Relaxed structures from a DFT study of C on O's site next to Mg on Hf's site in HfZrO4 (Pc); polar orthorhombic phase, Hf and Zr in alternate (001) planes, at a 3-fold site of O

They can include metastable forms, forms that only their symmetry keeps from distorting, and reference structures, such as a clean host or a free molecule. Many lattices were held, and may come from another functional. Learned potentials proposed many of the starting structures, and made any amorphous part.

A supercell with the defect (1 C, 15 Hf, 1 Mg, 63 O and 16 Zr atoms, charge +2), relaxed in r2SCAN:
96
Lattice="10.5309 0 -0.0159 -0.0154 5.0511 10.1562 5.2654 -10.1022 -0.008" pbc="T T T"
Hf 5.441 -8.933 0.011
Hf 13.332 -6.235 -0.012
Hf 5.434 -3.857 0.019
Hf 10.717 -3.885 -0.013
Hf 2.818 -1.173 0.03
Hf 8.095 -1.178 -0.005
O 6.684 -5.283 1.21
O 11.946 -5.263 1.249
O 9.316 -4.896 1.227
O 6.688 -0.197 1.237
O 4.063 -4.867 1.25
O 1.441 -0.189 1.291
O 4.069 0.2 1.259
O 9.328 0.163 1.264
O 11.235 -7.951 1.789
O 5.983 -7.94 1.809
O 8.581 -7.246 1.768
O 13.891 -7.231 1.778
O 6.014 -2.911 1.848
O 11.213 -2.893 1.814
O 8.57 -2.178 1.838
O 3.39 -2.182 1.865
Zr 7.8 -3.994 2.395
Zr 10.378 -6.268 2.523
Zr 5.122 -6.216 2.54
Zr 13.008 -3.893 2.511
Zr 5.188 -1.16 2.451
Zr 10.367 -1.19 2.531
Zr 7.758 1.191 2.516
Zr 2.493 1.164 2.572
O 11.719 -5.234 3.805
O 6.582 -5.144 3.771
O 3.779 -4.931 3.775
O 9.123 -4.846 3.794
O 6.55 -0.196 3.788
O 3.895 -0.025 3.847
O 9.18 0.277 3.812
O 1.205 -0.195 3.855
O 12.437 -7.919 4.338
O 9.768 -7.291 4.314
O 9.655 -2.23 4.336
O 7.192 -7.921 4.37
O 15.125 -7.159 4.401
O 12.494 -2.841 4.355
O 5.175 -2.368 4.501
Hf 8.051 -6.19 5.061
Hf 13.289 -6.225 5.076
Mg 5.245 -4.433 5.065
Hf 10.706 -3.874 5.05
Hf 8.163 -1.014 5.129
Hf 5.447 1.173 5.068
Hf 10.708 1.229 5.072
Hf 2.695 -1.133 5.173
C 6.22 -2.317 5.269
O 11.899 -5.234 6.316
O 9.311 -4.849 6.305
O 11.927 -0.158 6.348
O 4.022 0.225 6.349
O 6.658 -5.265 6.363
O 14.485 -4.912 6.385
O 6.661 -0.145 6.363
O 9.321 0.207 6.353
O 5.983 -2.791 6.478
O 11.241 -2.847 6.83
O 3.353 -2.157 6.881
O 8.571 -2.18 6.874
O 0.671 2.164 6.932
O 5.93 2.179 6.871
O 3.307 2.92 6.904
O 8.562 2.858 6.891
Zr 10.37 -6.234 7.599
Zr 15.606 -6.226 7.616
Zr 7.774 -3.935 7.597
Zr 13.009 -3.887 7.584
Zr 10.361 -1.199 7.637
Zr 2.449 1.245 7.637
Zr 5.036 -1.08 7.677
Zr 7.723 1.212 7.657
O 6.486 -5.235 8.912
O 11.762 -5.241 8.869
O 9.112 -4.864 8.88
O 14.39 -4.85 8.91
O 6.449 -0.159 8.901
O 11.742 -0.186 8.889
O 3.844 0.195 8.893
O 9.095 0.164 8.893
O 7.085 -2.825 9.282
O 12.419 -2.852 9.417
O 4.52 -2.201 9.396
O 9.776 -2.222 9.413
O 9.791 2.846 9.446
O 1.913 2.185 9.488
O 7.164 2.188 9.468
O 4.541 2.878 9.465
Hf 10.712 -3.882 10.123
Hf 8.043 -1.224 10.099

A supercell with the defect (1 C, 15 Hf, 1 Mg, 63 O and 16 Zr atoms, charge +2), relaxed in HSE06:
96
Lattice="10.5309 0 -0.0159 -0.0154 5.0511 10.1562 5.2654 -10.1022 -0.008" pbc="T T T"
Hf 5.437 -8.929 0.017
Hf 13.328 -6.241 -0.005
Hf 5.43 -3.852 0.026
Hf 10.714 -3.878 -0.002
Hf 2.817 -1.179 0.04
Hf 8.093 -1.185 0.005
O 6.695 -5.275 1.208
O 9.323 -4.907 1.236
O 6.697 -0.189 1.246
O 11.956 -5.251 1.255
O 4.072 -4.878 1.255
O 1.451 -0.179 1.297
O 4.082 0.186 1.264
O 9.337 0.15 1.27
O 5.993 -7.927 1.796
O 11.249 -7.935 1.774
O 8.593 -7.263 1.758
O 13.901 -7.247 1.764
O 6.031 -2.899 1.834
O 11.226 -2.876 1.802
O 8.585 -2.199 1.822
O 3.407 -2.2 1.852
Zr 7.801 -4.004 2.392
Zr 10.376 -6.273 2.533
Zr 5.118 -6.22 2.542
Zr 13.003 -3.893 2.519
Zr 5.192 -1.161 2.456
Zr 10.362 -1.192 2.54
Zr 7.755 1.195 2.526
Zr 2.49 1.164 2.579
O 11.703 -5.219 3.806
O 6.574 -5.149 3.762
O 3.765 -4.943 3.775
O 9.108 -4.858 3.796
O 6.537 -0.181 3.79
O 3.879 -0.048 3.845
O 9.168 0.273 3.815
O 1.19 -0.182 3.858
O 12.427 -7.906 4.32
O 9.761 -7.304 4.297
O 12.486 -2.828 4.338
O 9.647 -2.232 4.323
O 7.184 -7.915 4.357
O 15.117 -7.166 4.384
O 5.224 -2.391 4.486
Hf 8.047 -6.196 5.067
Hf 13.286 -6.229 5.086
Mg 5.242 -4.44 5.067
Hf 10.702 -3.868 5.059
Hf 8.17 -1.01 5.145
Hf 5.448 1.179 5.08
Hf 10.705 1.239 5.079
Hf 2.68 -1.13 5.186
C 6.237 -2.309 5.274
O 11.905 -5.219 6.321
O 9.317 -4.857 6.311
O 6.67 -5.255 6.368
O 14.489 -4.927 6.396
O 6.672 -0.127 6.369
O 11.933 -0.142 6.359
O 4.028 0.217 6.354
O 9.333 0.197 6.361
O 5.992 -2.774 6.475
O 11.252 -2.827 6.815
O 3.36 -2.17 6.864
O 8.584 -2.191 6.868
O 0.683 2.184 6.919
O 5.94 2.201 6.856
O 8.573 2.839 6.877
O 3.317 2.906 6.891
Zr 10.362 -6.233 7.605
Zr 15.603 -6.229 7.626
Zr 7.773 -3.934 7.604
Zr 13.007 -3.886 7.59
Zr 10.359 -1.199 7.647
Zr 2.445 1.251 7.647
Zr 5.027 -1.082 7.684
Zr 7.717 1.216 7.667
O 6.47 -5.222 8.913
O 11.745 -5.228 8.87
O 9.094 -4.877 8.881
O 14.373 -4.862 8.914
O 11.723 -0.171 8.893
O 6.427 -0.146 8.9
O 9.075 0.149 8.896
O 3.823 0.18 8.892
O 7.077 -2.818 9.27
O 12.408 -2.841 9.398
O 4.51 -2.211 9.381
O 9.767 -2.234 9.4
O 9.779 2.834 9.429
O 4.528 2.866 9.446
O 1.901 2.198 9.474
O 7.151 2.2 9.453
Hf 10.711 -3.876 10.131
Hf 8.041 -1.236 10.105

A supercell with the defect (1 C, 15 Hf, 1 Mg, 63 O and 16 Zr atoms, charge +2), relaxed in PBEsol:
96
Lattice="10.5309 0 -0.0159 -0.0154 5.0511 10.1562 5.2654 -10.1022 -0.008" pbc="T T T"
Hf 5.441 -8.933 0.01
Hf 13.333 -6.236 -0.013
Hf 5.434 -3.856 0.019
Hf 10.719 -3.886 -0.015
Hf 2.819 -1.175 0.029
Hf 8.097 -1.181 -0.005
O 6.682 -5.286 1.212
O 9.317 -4.899 1.231
O 6.689 -0.197 1.244
O 11.946 -5.263 1.256
O 4.063 -4.869 1.257
O 1.44 -0.189 1.298
O 4.068 0.199 1.265
O 9.327 0.16 1.27
O 5.987 -7.938 1.808
O 11.24 -7.948 1.786
O 8.586 -7.249 1.767
O 13.895 -7.236 1.776
O 6.02 -2.91 1.847
O 11.219 -2.889 1.809
O 8.578 -2.186 1.835
O 3.397 -2.187 1.86
Zr 7.799 -4.002 2.39
Zr 10.377 -6.266 2.522
Zr 5.119 -6.217 2.537
Zr 13.006 -3.894 2.507
Zr 5.189 -1.159 2.451
Zr 10.366 -1.189 2.529
Zr 7.756 1.188 2.514
Zr 2.491 1.164 2.57
O 11.717 -5.235 3.808
O 6.586 -5.15 3.767
O 3.772 -4.934 3.773
O 9.123 -4.844 3.796
O 6.549 -0.192 3.789
O 3.895 -0.026 3.849
O 9.182 0.283 3.812
O 1.203 -0.195 3.858
O 12.438 -7.923 4.332
O 9.769 -7.287 4.309
O 12.495 -2.843 4.349
O 9.659 -2.224 4.332
O 15.128 -7.152 4.397
O 1.93 2.178 4.374
O 5.183 -2.35 4.498
Hf 10.709 -3.873 5.049
Hf 8.053 -6.19 5.059
Hf 13.287 -6.227 5.075
Mg 5.245 -4.43 5.065
Hf 8.167 -1.012 5.128
Hf 5.447 1.173 5.064
Hf 10.709 1.231 5.07
Hf 2.691 -1.132 5.176
C 6.225 -2.298 5.277
O 11.898 -5.232 6.324
O 9.313 -4.851 6.311
O 6.661 -5.264 6.373
O 14.479 -4.914 6.395
O 11.922 -0.155 6.355
O 6.654 -0.147 6.369
O 4.016 0.229 6.355
O 9.319 0.209 6.361
O 5.983 -2.787 6.483
O 11.246 -2.843 6.828
O 3.352 -2.158 6.882
O 8.576 -2.185 6.871
O 0.674 2.169 6.929
O 5.935 2.182 6.866
O 3.311 2.916 6.902
O 8.567 2.852 6.888
Zr 10.367 -6.234 7.597
Zr 15.601 -6.226 7.616
Zr 7.774 -3.937 7.598
Zr 13.004 -3.888 7.586
Zr 10.357 -1.198 7.635
Zr 2.444 1.246 7.635
Zr 5.027 -1.074 7.676
Zr 7.718 1.209 7.656
O 6.484 -5.237 8.917
O 11.761 -5.244 8.872
O 9.111 -4.866 8.883
O 14.388 -4.85 8.914
O 6.447 -0.161 8.904
O 11.74 -0.189 8.891
O 3.84 0.196 8.896
O 9.093 0.163 8.895
O 7.087 -2.831 9.28
O 12.42 -2.857 9.414
O 4.52 -2.199 9.392
O 9.776 -2.222 9.406
O 9.792 2.847 9.438
O 1.914 2.182 9.482
O 7.166 2.183 9.463
O 4.542 2.88 9.457
Hf 10.712 -3.883 10.123
Hf 8.044 -1.227 10.097

A supercell with the defect (1 C, 15 Hf, 1 Mg, 63 O and 16 Zr atoms, charge +2), relaxed in RPBE:
96
Lattice="10.5309 0 -0.0159 -0.0154 5.0511 10.1562 5.2654 -10.1022 -0.008" pbc="T T T"
Hf 5.444 -8.933 0.007
Hf 5.438 -3.858 0.01
Hf 2.818 -1.173 0.019
O 6.671 -5.295 1.212
O 11.934 -5.276 1.245
O 4.051 -4.856 1.247
O 9.305 -4.884 1.222
O 6.677 -0.206 1.231
O 1.428 -0.199 1.288
O 4.054 0.212 1.258
O 9.314 0.174 1.26
O 11.224 -7.961 1.811
O 5.974 -7.949 1.832
O 8.572 -7.237 1.786
O 13.885 -7.22 1.8
O 11.202 -2.905 1.832
O 5.999 -2.924 1.868
O 3.376 -2.17 1.884
O 8.551 -2.16 1.867
Zr 7.795 -3.987 2.392
Zr 5.183 -1.162 2.441
Zr 10.372 -6.263 2.512
Zr 5.122 -6.209 2.534
Zr 13.007 -3.897 2.498
Zr 10.364 -1.188 2.519
Zr 7.757 1.187 2.503
Zr 2.492 1.158 2.565
O 11.728 -5.251 3.796
O 6.591 -5.139 3.769
O 3.785 -4.918 3.765
O 9.128 -4.826 3.788
O 1.215 -0.215 3.846
O 6.558 -0.211 3.776
O 3.908 -0.008 3.84
O 9.191 0.29 3.799
O 9.788 -7.265 4.331
O 9.668 -2.22 4.342
O 15.154 -7.131 4.423
O 12.513 -2.866 4.369
O 1.951 2.159 4.393
O 7.197 2.157 4.364
O 5.145 -2.346 4.509
Hf 10.711 -3.877 5.039
Hf 8.052 -6.189 5.054
Hf 13.291 -6.225 5.067
Mg 5.246 -4.431 5.057
Hf 8.157 -1.022 5.108
Hf 5.446 1.172 5.054
Hf 10.711 1.225 5.064
Hf 2.707 -1.143 5.161
C 6.21 -2.316 5.268
O 11.888 -5.249 6.314
O 9.301 -4.841 6.302
O 11.916 -0.176 6.341
O 4.01 0.235 6.345
O 9.303 0.217 6.346
O 6.646 -5.274 6.362
O 14.477 -4.896 6.382
O 6.643 -0.163 6.358
O 5.975 -2.804 6.485
O 11.232 -2.861 6.849
O 3.347 -2.15 6.902
O 8.561 -2.176 6.881
O 11.189 2.147 6.938
O 5.92 2.164 6.892
O 3.296 2.929 6.926
O 8.553 2.872 6.917
Zr 10.367 -6.233 7.589
Zr 15.606 -6.223 7.608
Zr 7.772 -3.938 7.587
Zr 13.006 -3.892 7.577
Zr 10.356 -1.197 7.622
Zr 2.447 1.235 7.625
Zr 7.721 1.205 7.643
Zr 5.036 -1.075 7.666
O 11.774 -5.259 8.86
O 6.498 -5.249 8.905
O 9.123 -4.849 8.871
O 14.403 -4.835 8.9
O 6.466 -0.176 8.894
O 11.757 -0.207 8.876
O 3.859 0.213 8.885
O 9.11 0.18 8.882
O 7.102 -2.842 9.291
O 12.441 -2.878 9.436
O 4.54 -2.183 9.406
O 9.794 -2.202 9.424
O 1.937 2.16 9.501
O 7.19 2.162 9.485
O 4.566 2.904 9.484
O 9.817 2.871 9.467
Hf 10.712 -3.885 10.115
Hf 8.045 -1.22 10.092
Hf 13.321 -1.184 10.135
Hf 10.705 1.162 10.131
Hf 8.081 3.874 10.14
